Relaxed structures from a DFT study of Ta at the coincidence interface of Mo(110) with N-terminated TiN(111)

They can include metastable forms and reference structures, such as a clean host or a free molecule. Learned potentials proposed many of the starting structures, and made any amorphous part.

A slab (Mo83N52TaTi39), relaxed in r2SCAN with the first 40 atoms held:
175
Lattice="7.2762 2.5725 0 -1.819 12.8626 0 0 0 32.88" pbc="T T F"
Ti 1.447 0.794 12.41
Ti 2.827 3.326 12.444
Ti 5.783 3.336 12.438
Ti 1.125 11.125 12.406
Ti 4.052 11.103 12.439
Ti 2.544 13.684 12.387
Ti 5.472 13.695 12.376
Ti -0.108 3.313 12.483
Ti 4.223 5.902 12.506
Ti -0.28 8.522 12.495
Ti 5.615 8.504 12.55
Ti 1.272 5.947 12.568
Ti 2.655 8.497 12.605
N 1.364 2.379 13.618
N 4.292 2.438 13.577
N 1.12 12.862 13.637
N 5.439 15.36 13.578
N 2.763 4.922 13.72
N 5.657 4.893 13.733
N -0.326 10.363 13.742
N 4.077 12.933 13.737
N -0.099 4.889 13.768
N 4.308 7.502 13.803
N 2.532 10.395 13.789
N 5.403 10.395 13.829
N 1.118 7.726 13.937
Mo 1.327 3.854 15.044
Mo 4.039 3.883 15.068
Mo 5.771 6.43 15.09
Mo 2.882 6.502 15.072
Mo 1.113 11.383 15.127
Mo 5.624 13.909 15.115
Mo 2.06 1.147 15.241
Mo 6.667 3.719 15.226
Mo -0.511 8.806 15.199
Mo 3.935 11.397 15.161
Mo 2.918 13.994 15.183
Mo 0.17 6.25 15.302
Mo 4.79 8.903 15.285
Mo 2.164 9.014 15.379
Ta 4.119 9.33 5.459
N 4.163 7.708 6.436
N 2.7 10.142 6.42
N 5.525 10.161 6.425
N 1.376 2.515 6.509
N 4.315 2.512 6.501
N 5.707 5.112 6.532
N -0.288 10.161 6.542
N 1.119 12.757 6.501
N 4.045 12.754 6.513
N 5.443 15.352 6.495
N -0.175 5.085 6.568
N 2.771 5.116 6.556
N 1.228 7.628 6.587
Ti -0.086 1.621 7.304
Ti 2.845 1.627 7.295
Ti 4.247 4.197 7.334
Ti -0.383 11.916 7.316
Ti 2.551 11.95 7.346
Ti 3.958 14.502 7.302
Ti 1.32 4.188 7.356
Ti -0.197 6.739 7.431
Ti 5.682 6.743 7.399
Ti 2.684 6.75 7.428
Ti 1.131 9.324 7.42
Ti 5.49 11.951 7.371
Ti 4.136 9.34 7.905
N 1.432 0.786 8.773
N -0.123 3.374 8.828
N 2.819 3.375 8.81
N 5.765 3.365 8.786
N -0.248 8.483 8.848
N 1.182 11.04 8.807
N 2.556 13.631 8.765
N 5.503 13.625 8.783
N 1.285 5.941 8.857
N 4.218 5.96 8.857
N 2.679 8.482 8.923
N 5.64 8.496 8.909
N 4.102 11.069 8.873
Ti 1.363 2.471 9.964
Ti 4.312 2.476 9.961
Ti 5.7 5.039 9.992
Ti 2.765 5.053 10.027
Ti -0.297 10.212 10.014
Ti 1.099 12.775 9.97
Ti 4.036 12.76 9.982
Ti 5.441 15.343 9.958
Ti -0.174 5.079 10.069
Ti 1.268 7.649 10.116
Ti 2.622 10.214 10.104
Ti 5.625 10.222 10.13
Ti 4.183 7.618 10.163
N -0.068 1.627 11.192
N 2.869 1.641 11.17
N 4.268 4.199 11.222
N -0.348 11.938 11.176
N 2.585 11.95 11.223
N 3.991 14.504 11.167
N 1.323 4.201 11.268
N 5.68 6.76 11.312
N 1.186 9.36 11.316
N 5.53 11.947 11.259
N -0.196 6.778 11.351
N 2.727 6.763 11.351
N 4.124 9.355 11.352
Mo 2.981 2.505 17.337
Mo 5.728 2.487 17.34
Mo 0.258 2.51 17.375
Mo 2.099 5.073 17.389
Mo 4.807 5.09 17.384
Mo -0.624 12.754 17.374
Mo 2.094 12.761 17.407
Mo 4.816 12.761 17.417
Mo -0.646 5.047 17.468
Mo 1.176 7.622 17.495
Mo 3.908 7.617 17.484
Mo 0.255 10.206 17.454
Mo 3.001 10.227 17.52
Mo 5.719 10.214 17.494
Mo 2.083 1.204 19.627
Mo 1.201 3.769 19.638
Mo 3.922 3.773 19.626
Mo 6.642 3.775 19.619
Mo 2.977 14.068 19.646
Mo 0.275 6.335 19.682
Mo 3.008 6.338 19.664
Mo 5.739 6.334 19.655
Mo -0.659 8.914 19.678
Mo 2.079 8.918 19.695
Mo 4.817 8.909 19.697
Mo -1.58 11.5 19.652
Mo 1.146 11.497 19.663
Mo 3.882 11.5 19.679
Mo 0.26 2.481 21.861
Mo 2.983 2.486 21.876
Mo 5.709 2.479 21.882
Mo 2.092 5.043 21.887
Mo -0.637 5.052 21.89
Mo 4.813 5.053 21.866
Mo 1.181 7.626 21.895
Mo 3.909 7.625 21.897
Mo 0.266 10.215 21.883
Mo 2.995 10.205 21.888
Mo 5.723 10.213 21.902
Mo -0.653 12.784 21.865
Mo 2.085 12.801 21.882
Mo 4.815 12.788 21.886
Mo 2.104 1.184 24.102
Mo 1.192 3.774 24.11
Mo 3.938 3.759 24.126
Mo 6.64 3.787 24.051
Mo 0.268 6.342 24.139
Mo 3.003 6.342 24.139
Mo 5.744 6.342 24.149
Mo -0.662 8.913 24.116
Mo 4.808 8.912 24.144
Mo -1.578 11.521 24.122
Mo 1.159 11.482 24.061
Mo 3.865 11.507 24.134
Mo 2.992 14.065 24.146
Mo 2.065 8.917 24.155
Mo 0.356 2.429 26.23
Mo 3.065 2.567 26.187
Mo 4.876 5.048 26.211
Mo 2.112 5.059 26.234
Mo 0.166 10.249 26.236
Mo 2.928 10.212 26.214
Mo 5.694 10.196 26.236
Mo 4.741 12.678 26.202
Mo -0.633 5.045 26.26
Mo 1.169 7.638 26.258
Mo 3.907 7.627 26.258
Mo 0.593 12.75 26.4
Mo 5.358 15.372 26.407

A slab (Mo82N52TaTi39), relaxed in r2SCAN with the first 40 atoms held:
174
Lattice="7.2762 2.5725 0 -1.819 12.8626 0 0 0 32.88" pbc="T T F"
Ti 1.447 0.794 12.41
Ti 2.827 3.326 12.444
Ti 5.783 3.336 12.438
Ti 1.125 11.125 12.406
Ti 4.052 11.103 12.439
Ti 2.544 13.684 12.387
Ti 5.472 13.695 12.376
Ti -0.108 3.313 12.483
Ti 4.223 5.902 12.506
Ti -0.28 8.522 12.495
Ti 5.615 8.504 12.55
Ti 1.272 5.947 12.568
Ti 2.655 8.497 12.605
N 1.364 2.379 13.618
N 4.292 2.438 13.577
N 1.12 12.862 13.637
N 5.439 15.36 13.578
N 2.763 4.922 13.72
N 5.657 4.893 13.733
N -0.326 10.363 13.742
N 4.077 12.933 13.737
N -0.099 4.889 13.768
N 4.308 7.502 13.803
N 2.532 10.395 13.789
N 5.403 10.395 13.829
N 1.118 7.726 13.937
Mo 1.327 3.854 15.044
Mo 4.039 3.883 15.068
Mo 5.771 6.43 15.09
Mo 2.882 6.502 15.072
Mo 1.113 11.383 15.127
Mo 5.624 13.909 15.115
Mo 2.06 1.147 15.241
Mo 6.667 3.719 15.226
Mo -0.511 8.806 15.199
Mo 3.935 11.397 15.161
Mo 2.918 13.994 15.183
Mo 0.17 6.25 15.302
Mo 4.79 8.903 15.285
Mo 2.164 9.014 15.379
N 1.363 2.516 6.519
N 4.303 2.508 6.507
N 5.698 5.094 6.538
N -0.303 10.194 6.533
N 1.09 12.778 6.503
N 4.032 12.771 6.515
N 5.425 15.36 6.5
N -0.176 5.085 6.577
N 2.76 5.092 6.558
N 1.231 7.635 6.587
N 4.165 7.645 6.587
N 2.636 10.193 6.555
N 5.572 10.198 6.574
Ti -0.105 1.63 7.282
Ti 2.834 1.625 7.273
Ti 1.299 4.21 7.331
Ti 4.235 4.208 7.304
Ti -0.384 11.911 7.28
Ti 2.557 11.912 7.297
Ti 5.499 11.915 7.321
Ti 3.953 14.485 7.273
Ti -0.235 6.781 7.384
Ti 2.702 6.784 7.379
Ti 5.639 6.787 7.359
Ti 1.163 9.346 7.35
Ti 4.104 9.35 7.372
N 1.431 0.797 8.807
N 2.82 3.378 8.849
N 5.766 3.375 8.823
N 1.159 11.055 8.845
N 2.554 13.647 8.806
N 5.497 13.635 8.82
N -0.118 3.372 8.877
N 1.287 5.933 8.917
N 4.218 5.938 8.901
N -0.246 8.485 8.899
N 2.691 8.492 8.92
N 5.624 8.498 8.921
N 4.093 11.053 8.873
Ti 1.372 2.464 9.945
Ti 5.439 15.339 9.949
Ti 4.321 2.474 9.951
Ti 5.705 5.049 9.968
Ti 2.761 5.056 10.002
Ti -0.304 10.202 9.984
Ti 2.642 10.196 10.017
Ti 5.59 10.205 10.049
Ti 1.106 12.769 9.954
Ti 4.034 12.773 9.965
Ti -0.167 5.067 10.06
Ti 1.248 7.635 10.094
Ti 4.176 7.643 10.088
N -0.066 1.634 11.196
N 2.874 1.64 11.173
N 4.272 4.204 11.227
N -0.345 11.934 11.176
N 2.589 11.936 11.207
N 5.526 11.935 11.243
N 3.993 14.505 11.169
N 1.328 4.203 11.272
N -0.211 6.778 11.333
N 2.729 6.773 11.337
N 5.67 6.769 11.3
N 1.194 9.359 11.295
N 4.12 9.353 11.33
Mo 2.981 2.506 17.339
Mo 5.728 2.488 17.342
Mo 0.259 2.512 17.372
Mo 2.099 5.074 17.385
Mo 4.808 5.087 17.387
Mo 0.252 10.207 17.45
Mo -0.623 12.756 17.38
Mo 2.094 12.763 17.408
Mo 4.815 12.762 17.418
Mo -0.646 5.046 17.468
Mo 1.175 7.623 17.493
Mo 3.909 7.618 17.482
Mo 2.998 10.23 17.521
Mo 5.719 10.214 17.489
Mo 2.078 1.207 19.625
Mo 1.2 3.766 19.641
Mo 3.918 3.773 19.622
Mo 6.637 3.771 19.625
Mo 2.976 14.068 19.647
Mo 0.273 6.336 19.678
Mo 3.006 6.338 19.661
Mo 5.738 6.334 19.654
Mo -0.661 8.919 19.681
Mo 2.077 8.92 19.692
Mo 4.816 8.912 19.695
Mo -1.578 11.497 19.651
Mo 1.147 11.502 19.669
Mo 3.884 11.499 19.676
Mo 0.259 2.487 21.859
Mo 2.992 2.476 21.895
Mo 5.711 2.485 21.879
Mo 2.086 5.045 21.881
Mo -0.641 5.054 21.886
Mo 4.81 5.055 21.861
Mo 1.18 7.626 21.892
Mo 3.907 7.626 21.893
Mo 0.264 10.212 21.882
Mo 2.994 10.204 21.884
Mo 5.726 10.212 21.897
Mo -0.655 12.786 21.864
Mo 2.079 12.798 21.88
Mo 4.802 12.799 21.904
Mo 6.623 3.781 24.043
Mo 2.061 1.191 24.106
Mo 1.176 3.781 24.107
Mo 3.911 3.785 24.123
Mo 0.266 6.343 24.135
Mo 2.998 6.344 24.135
Mo 5.737 6.345 24.144
Mo -0.651 8.908 24.113
Mo 4.809 8.911 24.14
Mo -1.536 11.515 24.125
Mo 1.172 11.489 24.053
Mo 3.887 11.482 24.131
Mo 2.068 8.915 24.151
Ta 2.992 14.066 24.298
Mo 0.326 2.439 26.238
Mo 3.006 2.591 26.211
Mo 4.879 5.046 26.209
Mo 0.19 10.241 26.244
Mo 2.922 10.214 26.213
Mo 4.791 12.656 26.225
Mo -0.644 5.051 26.262
Mo 2.097 5.071 26.25
Mo 1.176 7.633 26.261
Mo 3.905 7.627 26.257
Mo 5.705 10.185 26.251
Mo 0.58 12.754 26.407
Mo 5.364 15.367 26.413

A slab (Mo82N52TaTi39), relaxed in r2SCAN with the first 40 atoms held:
174
Lattice="7.2762 2.5725 0 -1.819 12.8626 0 0 0 32.88" pbc="T T F"
Ti 1.447 0.794 12.41
Ti 2.827 3.326 12.444
Ti 5.783 3.336 12.438
Ti 1.125 11.125 12.406
Ti 4.052 11.103 12.439
Ti 2.544 13.684 12.387
Ti 5.472 13.695 12.376
Ti -0.108 3.313 12.483
Ti 4.223 5.902 12.506
Ti -0.28 8.522 12.495
Ti 5.615 8.504 12.55
Ti 1.272 5.947 12.568
Ti 2.655 8.497 12.605
N 1.364 2.379 13.618
N 4.292 2.438 13.577
N 1.12 12.862 13.637
N 5.439 15.36 13.578
N 2.763 4.922 13.72
N 5.657 4.893 13.733
N -0.326 10.363 13.742
N 4.077 12.933 13.737
N -0.099 4.889 13.768
N 4.308 7.502 13.803
N 2.532 10.395 13.789
N 5.403 10.395 13.829
N 1.118 7.726 13.937
Mo 1.327 3.854 15.044
Mo 4.039 3.883 15.068
Mo 5.771 6.43 15.09
Mo 2.882 6.502 15.072
Mo 1.113 11.383 15.127
Mo 5.624 13.909 15.115
Mo 2.06 1.147 15.241
Mo 6.667 3.719 15.226
Mo -0.511 8.806 15.199
Mo 3.935 11.397 15.161
Mo 2.918 13.994 15.183
Mo 0.17 6.25 15.302
Mo 4.79 8.903 15.285
Mo 2.164 9.014 15.379
Ta 2.566 13.643 5.41
N 4.345 2.381 6.363
N 1.2 12.828 6.375
N 3.946 12.846 6.375
N 2.788 5.075 6.542
N 5.696 5.067 6.514
N -0.307 10.221 6.529
N 1.414 2.496 6.552
N -0.168 5.08 6.554
N 1.239 7.638 6.566
N 4.173 7.647 6.564
N 2.648 10.231 6.598
N 5.577 10.228 6.561
N 5.445 15.335 6.551
Ti -0.108 1.655 7.314
Ti 1.294 4.238 7.355
Ti 4.232 4.253 7.361
Ti -0.221 6.774 7.393
Ti 2.713 6.786 7.39
Ti 5.644 6.785 7.366
Ti 1.167 9.315 7.377
Ti 4.131 9.321 7.401
Ti -0.366 11.901 7.356
Ti 5.55 11.885 7.373
Ti 2.748 1.72 7.567
Ti 2.604 11.776 7.593
Ti 4.09 14.558 7.622
N 1.451 0.781 8.785
N -0.115 3.362 8.84
N 2.843 3.362 8.796
N 5.772 3.368 8.776
N 4.22 5.915 8.836
N -0.258 8.503 8.834
N 1.152 11.074 8.81
N 4.093 11.077 8.829
N 5.505 13.64 8.772
N 2.569 13.65 8.828
N 1.282 5.922 8.868
N 2.685 8.486 8.884
N 5.615 8.498 8.874
Ti 1.365 2.498 9.996
Ti 4.336 2.477 10.031
Ti 2.749 5.027 10.008
Ti 5.713 5.033 9.984
Ti -0.303 10.223 9.995
Ti -1.79 12.82 9.999
Ti 1.141 12.796 10.024
Ti 4.04 12.789 10.036
Ti -0.183 5.068 10.069
Ti 1.237 7.622 10.098
Ti 4.165 7.617 10.086
Ti 2.644 10.168 10.069
Ti 5.571 10.204 10.06
N -0.071 1.648 11.224
N 2.87 1.65 11.196
N 4.27 4.213 11.231
N -0.333 11.934 11.197
N 2.598 11.93 11.226
N 5.538 11.929 11.248
N 4.013 14.518 11.192
N 1.32 4.21 11.28
N -0.221 6.777 11.325
N 2.72 6.767 11.326
N 5.664 6.767 11.293
N 1.187 9.35 11.3
N 4.119 9.334 11.334
Mo 2.98 2.507 17.338
Mo 5.73 2.488 17.34
Mo 0.258 2.511 17.374
Mo 2.102 5.074 17.384
Mo 4.806 5.095 17.381
Mo -0.622 12.752 17.379
Mo 2.095 12.76 17.41
Mo 4.816 12.761 17.421
Mo -0.646 5.052 17.475
Mo 1.177 7.626 17.5
Mo 3.909 7.62 17.481
Mo 0.255 10.207 17.453
Mo 2.998 10.23 17.521
Mo 5.719 10.218 17.491
Mo 2.085 1.204 19.619
Mo 1.201 3.765 19.638
Mo 3.926 3.769 19.624
Mo 6.643 3.778 19.612
Mo -1.574 11.503 19.649
Mo 2.98 14.065 19.642
Mo 0.275 6.336 19.673
Mo 3.002 6.345 19.669
Mo 5.737 6.338 19.652
Mo -0.657 8.92 19.683
Mo 2.077 8.927 19.701
Mo 4.813 8.922 19.699
Mo 1.151 11.501 19.671
Mo 3.885 11.503 19.68
Mo 0.274 2.479 21.855
Mo 2.996 2.487 21.872
Mo 5.713 2.484 21.885
Mo -0.63 5.063 21.873
Mo 2.1 5.053 21.868
Mo 4.823 5.055 21.86
Mo 1.188 7.647 21.904
Mo 3.913 7.635 21.89
Mo 0.265 10.229 21.901
Mo 2.992 10.216 21.909
Mo 5.729 10.211 21.892
Mo -0.655 12.79 21.875
Mo 2.074 12.795 21.889
Mo 4.8 12.782 21.895
Mo 2.099 1.192 24.122
Mo 1.175 3.768 24.096
Mo 3.9 3.775 24.119
Mo 6.614 3.773 24.107
Mo 3.009 6.346 24.123
Mo 0.292 6.352 24.121
Mo 5.741 6.351 24.097
Mo -0.637 8.934 24.125
Mo 4.802 8.938 24.135
Mo -1.565 11.489 24.119
Mo 1.18 11.489 24.132
Mo 3.889 11.508 24.132
Mo 2.981 14.057 24.139
Mo 2.097 8.935 24.154
Mo 0.274 2.505 26.233
Mo 5.775 2.525 26.2
Mo 2.993 2.575 26.209
Mo 2.096 5.024 26.242
Mo -0.633 5.053 26.235
Mo 4.825 5.106 26.241
Mo 1.137 7.607 26.204
Mo 3.923 7.555 26.214
Mo 0.152 10.227 26.189
Mo 5.776 10.168 26.202
Mo -0.699 12.826 26.201
Mo 4.917 12.769 26.188

A slab (Mo82N52TaTi39), relaxed in r2SCAN with the first 40 atoms held:
174
Lattice="7.2762 2.5725 0 -1.819 12.8626 0 0 0 32.88" pbc="T T F"
Ti 1.447 0.794 12.41
Ti 2.827 3.326 12.444
Ti 5.783 3.336 12.438
Ti 1.125 11.125 12.406
Ti 4.052 11.103 12.439
Ti 2.544 13.684 12.387
Ti 5.472 13.695 12.376
Ti -0.108 3.313 12.483
Ti 4.223 5.902 12.506
Ti -0.28 8.522 12.495
Ti 5.615 8.504 12.55
Ti 1.272 5.947 12.568
Ti 2.655 8.497 12.605
N 1.364 2.379 13.618
N 4.292 2.438 13.577
N 1.12 12.862 13.637
N 5.439 15.36 13.578
N 2.763 4.922 13.72
N 5.657 4.893 13.733
N -0.326 10.363 13.742
N 4.077 12.933 13.737
N -0.099 4.889 13.768
N 4.308 7.502 13.803
N 2.532 10.395 13.789
N 5.403 10.395 13.829
N 1.118 7.726 13.937
Mo 1.327 3.854 15.044
Mo 4.039 3.883 15.068
Mo 5.771 6.43 15.09
Mo 2.882 6.502 15.072
Mo 1.113 11.383 15.127
Mo 5.624 13.909 15.115
Mo 2.06 1.147 15.241
Mo 6.667 3.719 15.226
Mo -0.511 8.806 15.199
Mo 3.935 11.397 15.161
Mo 2.918 13.994 15.183
Mo 0.17 6.25 15.302
Mo 4.79 8.903 15.285
Mo 2.164 9.014 15.379
N 1.362 2.517 6.519
N 4.302 2.508 6.506
N 5.698 5.094 6.538
N -0.303 10.194 6.533
N 1.09 12.778 6.503
N 4.032 12.771 6.515
N 5.424 15.36 6.5
N -0.177 5.085 6.577
N 2.76 5.092 6.558
N 1.23 7.635 6.587
N 4.165 7.645 6.587
N 2.635 10.193 6.555
N 5.572 10.198 6.574
Ti -0.105 1.63 7.283
Ti 2.834 1.625 7.273
Ti 1.299 4.211 7.33
Ti 4.235 4.208 7.304
Ti 1.163 9.346 7.35
Ti -0.385 11.911 7.279
Ti 2.556 11.912 7.297
Ti 5.498 11.915 7.321
Ti 3.952 14.485 7.273
Ti -0.235 6.782 7.384
Ti 2.702 6.784 7.378
Ti 5.639 6.787 7.36
Ti 4.104 9.35 7.372
N 1.431 0.797 8.808
N 2.82 3.379 8.849
N 5.766 3.375 8.823
N 1.159 11.055 8.845
N 2.554 13.647 8.806
N 5.497 13.635 8.82
N -0.118 3.372 8.877
N 1.287 5.933 8.917
N 4.218 5.938 8.902
N -0.246 8.485 8.899
N 2.691 8.491 8.92
N 5.625 8.498 8.921
N 4.093 11.053 8.874
Ti 1.373 2.464 9.946
Ti 5.44 15.339 9.949
Ti 4.321 2.474 9.951
Ti 5.705 5.049 9.969
Ti 2.761 5.056 10.002
Ti -0.303 10.201 9.984
Ti 2.642 10.196 10.017
Ti 5.591 10.205 10.05
Ti 1.106 12.768 9.954
Ti 4.034 12.773 9.964
Ti -0.167 5.067 10.06
Ti 1.248 7.635 10.095
Ti 4.177 7.643 10.088
N -0.066 1.634 11.197
N 2.874 1.64 11.174
N 4.273 4.204 11.227
N -0.345 11.934 11.176
N 2.589 11.936 11.207
N 5.525 11.936 11.243
N 3.994 14.505 11.169
N 1.329 4.203 11.272
N -0.211 6.778 11.333
N 2.729 6.773 11.338
N 5.67 6.769 11.3
N 1.194 9.359 11.295
N 4.12 9.353 11.33
Mo 2.98 2.509 17.34
Mo 5.728 2.489 17.342
Mo 0.258 2.51 17.377
Mo 2.1 5.074 17.386
Mo 4.808 5.092 17.378
Mo -0.624 12.753 17.377
Mo 2.092 12.761 17.409
Mo 4.812 12.761 17.419
Mo -0.646 5.048 17.47
Mo 1.178 7.623 17.493
Mo 3.909 7.619 17.48
Mo 0.251 10.207 17.452
Mo 2.996 10.228 17.517
Mo 5.719 10.215 17.492
Mo 2.082 1.205 19.623
Mo 1.195 3.766 19.643
Mo 3.921 3.771 19.626
Mo 6.638 3.777 19.614
Mo 2.973 14.07 19.639
Mo 0.276 6.335 19.679
Mo 3.007 6.337 19.665
Mo 5.736 6.336 19.653
Mo -0.658 8.918 19.673
Mo 2.075 8.922 19.694
Mo 4.815 8.916 19.7
Mo -1.579 11.5 19.651
Mo 1.148 11.5 19.668
Mo 3.883 11.504 19.676
Mo 0.272 2.486 21.869
Mo 2.993 2.494 21.875
Mo 5.706 2.491 21.885
Mo -0.635 5.054 21.886
Mo 2.096 5.054 21.879
Mo 4.819 5.055 21.873
Mo 1.179 7.63 21.894
Mo 3.907 7.628 21.89
Mo 0.268 10.222 21.898
Mo 2.986 10.209 21.895
Mo 5.72 10.21 21.892
Mo -0.65 12.798 21.864
Mo 2.073 12.794 21.887
Mo 4.796 12.78 21.87
Mo 2.109 1.195 24.134
Mo 1.178 3.769 24.114
Mo 3.9 3.777 24.132
Mo 6.623 3.792 24.116
Mo 0.273 6.342 24.134
Mo 2.998 6.344 24.132
Mo 5.722 6.348 24.131
Mo -0.644 8.907 24.125
Mo 2.083 8.918 24.141
Mo 4.812 8.922 24.122
Ta -1.56 11.497 24.115
Mo 1.184 11.5 24.143
Mo 3.867 11.509 24.143
Mo 2.972 14.065 24.134
Mo 0.31 2.498 26.247
Mo 5.791 2.536 26.215
Mo 2.98 2.559 26.234
Mo -0.639 5.06 26.245
Mo 3.007 10.141 26.24
Mo 0.19 10.167 26.218
Mo 5.679 10.204 26.247
Mo 2.121 5.043 26.26
Mo 4.838 5.08 26.258
Mo 1.157 7.62 26.257
Mo 3.878 7.654 26.26
Mo 4.836 12.733 26.256
Mo -0.68 12.826 26.253

A slab (Mo82N52TaTi39), relaxed in r2SCAN with the first 40 atoms held:
174
Lattice="7.2762 2.5725 0 -1.819 12.8626 0 0 0 32.88" pbc="T T F"
Ti 1.447 0.794 12.41
Ti 2.827 3.326 12.444
Ti 5.783 3.336 12.438
Ti 1.125 11.125 12.406
Ti 4.052 11.103 12.439
Ti 2.544 13.684 12.387
Ti 5.472 13.695 12.376
Ti -0.108 3.313 12.483
Ti 4.223 5.902 12.506
Ti -0.28 8.522 12.495
Ti 5.615 8.504 12.55
Ti 1.272 5.947 12.568
Ti 2.655 8.497 12.605
N 1.364 2.379 13.618
N 4.292 2.438 13.577
N 1.12 12.862 13.637
N 5.439 15.36 13.578
N 2.763 4.922 13.72
N 5.657 4.893 13.733
N -0.326 10.363 13.742
N 4.077 12.933 13.737
N -0.099 4.889 13.768
N 4.308 7.502 13.803
N 2.532 10.395 13.789
N 5.403 10.395 13.829
N 1.118 7.726 13.937
Mo 1.327 3.854 15.044
Mo 4.039 3.883 15.068
Mo 5.771 6.43 15.09
Mo 2.882 6.502 15.072
Mo 1.113 11.383 15.127
Mo 5.624 13.909 15.115
Mo 2.06 1.147 15.241
Mo 6.667 3.719 15.226
Mo -0.511 8.806 15.199
Mo 3.935 11.397 15.161
Mo 2.918 13.994 15.183
Mo 0.17 6.25 15.302
Mo 4.79 8.903 15.285
Mo 2.164 9.014 15.379
N 1.363 2.516 6.519
N 4.303 2.508 6.507
N 5.698 5.094 6.538
N -0.302 10.194 6.533
N 1.09 12.778 6.503
N 4.033 12.771 6.515
N 5.425 15.36 6.5
N -0.176 5.085 6.577
N 2.76 5.092 6.558
N 1.231 7.635 6.587
N 4.165 7.645 6.587
N 2.636 10.193 6.555
N 5.572 10.198 6.574
Ti -0.104 1.63 7.283
Ti 2.834 1.625 7.273
Ti 1.299 4.21 7.331
Ti 4.235 4.208 7.304
Ti -0.384 11.911 7.28
Ti 2.557 11.912 7.297
Ti 5.499 11.915 7.321
Ti 3.953 14.485 7.273
Ti -0.235 6.782 7.384
Ti 2.702 6.784 7.378
Ti 5.639 6.787 7.359
Ti 1.163 9.346 7.35
Ti 4.104 9.35 7.372
N 1.432 0.797 8.807
N 2.82 3.378 8.849
N 5.766 3.375 8.823
N 1.159 11.055 8.845
N 2.554 13.647 8.806
N 5.497 13.635 8.82
N -0.118 3.372 8.877
N 1.287 5.933 8.917
N 4.218 5.938 8.901
N -0.246 8.485 8.899
N 2.691 8.492 8.92
N 5.624 8.498 8.921
N 4.093 11.053 8.874
Ti 1.372 2.464 9.945
Ti 5.439 15.339 9.95
Ti 4.321 2.475 9.951
Ti 5.705 5.049 9.968
Ti 2.76 5.056 10.002
Ti -0.304 10.202 9.985
Ti 2.642 10.196 10.017
Ti 5.59 10.205 10.049
Ti 1.105 12.769 9.954
Ti 4.034 12.773 9.964
Ti -0.167 5.067 10.06
Ti 1.248 7.635 10.095
Ti 4.176 7.643 10.088
N -0.066 1.634 11.197
N 2.874 1.64 11.173
N 4.273 4.204 11.227
N -0.345 11.934 11.176
N 2.589 11.936 11.207
N 5.526 11.935 11.243
N 3.993 14.505 11.169
N 1.329 4.203 11.272
N -0.212 6.778 11.333
N 2.728 6.773 11.337
N 5.67 6.769 11.3
N 1.194 9.359 11.295
N 4.12 9.353 11.33
Mo 2.981 2.505 17.339
Mo 5.728 2.488 17.338
Mo 0.259 2.51 17.374
Mo 2.099 5.072 17.387
Mo 4.807 5.091 17.384
Mo -0.624 12.754 17.374
Mo 2.094 12.761 17.405
Mo 4.815 12.761 17.417
Mo -0.646 5.047 17.469
Mo 1.175 7.622 17.494
Mo 3.907 7.617 17.483
Mo 0.253 10.205 17.451
Mo 2.999 10.228 17.519
Mo 5.718 10.214 17.491
Mo 2.083 1.206 19.623
Mo 1.199 3.77 19.639
Mo 3.921 3.773 19.623
Mo 6.641 3.775 19.618
Mo -1.579 11.501 19.649
Mo 2.977 14.067 19.647
Mo 0.272 6.333 19.68
Mo 3.006 6.341 19.666
Mo 5.737 6.334 19.652
Mo -0.659 8.915 19.681
Mo 2.076 8.919 19.697
Mo 4.815 8.91 19.698
Mo 1.144 11.497 19.663
Mo 3.883 11.499 19.679
Mo 0.259 2.482 21.854
Mo 2.983 2.486 21.876
Mo 5.708 2.479 21.88
Mo 2.091 5.044 21.886
Mo -0.639 5.058 21.895
Mo 4.812 5.054 21.866
Mo 1.181 7.629 21.901
Mo 3.908 7.625 21.898
Mo 0.261 10.217 21.885
Mo 2.993 10.205 21.882
Mo 5.724 10.211 21.9
Mo -0.654 12.785 21.866
Mo 2.083 12.801 21.877
Mo 4.813 12.788 21.888
Mo 6.642 3.793 24.049
Mo 2.111 1.196 24.09
Mo 1.188 3.773 24.106
Mo 3.939 3.761 24.127
Mo 0.264 6.335 24.135
Mo 2.995 6.339 24.138
Mo 5.745 6.34 24.143
Mo -0.669 8.909 24.115
Mo 2.054 8.913 24.145
Mo -1.572 11.539 24.12
Mo 1.164 11.481 24.068
Mo 3.87 11.51 24.11
Mo 3.002 14.076 24.146
Mo 4.792 8.917 24.16
Mo 0.343 2.419 26.222
Mo 3.057 2.557 26.179
Mo 2.095 5.043 26.232
Mo 4.865 5.056 26.211
Mo 5.702 10.188 26.244
Mo 4.712 12.666 26.202
Mo -0.615 5.04 26.261
Mo 3.917 7.595 26.261
Mo 1.187 7.66 26.265
Mo 0.114 10.244 26.252
Ta 2.896 10.238 26.321
Mo 0.54 12.727 26.398
Mo 5.303 15.362 26.407
